Relaxed surfaces of SiF (P-3m1)

Miller indices refer to the conventional cell with roughly a = 3.9 Å, c = 5.8 Å. A slab's termination, or an adsorbate's site, needn't be the most stable one. Unless it was free, the lattice is the bulk crystal's, which may come from another functional.

A (0001) slab (6 F and 6 Si atoms), relaxed in r2SCAN+rVV10:
12
Lattice="3.9465 0 0 -1.9733 3.4178 0 0 0 28.3687" pbc="T T F"
F 1.973 1.139 6.848
Si 1.973 1.139 8.458
Si 0 2.279 9.153
F 0 2.279 10.762
F 1.973 1.139 12.23
Si 1.973 1.139 13.839
Si 0 2.279 14.529
F 0 2.279 16.138
F 1.973 1.139 17.607
Si 1.973 1.139 19.215
Si 0 2.279 19.911
F 0 2.279 21.521
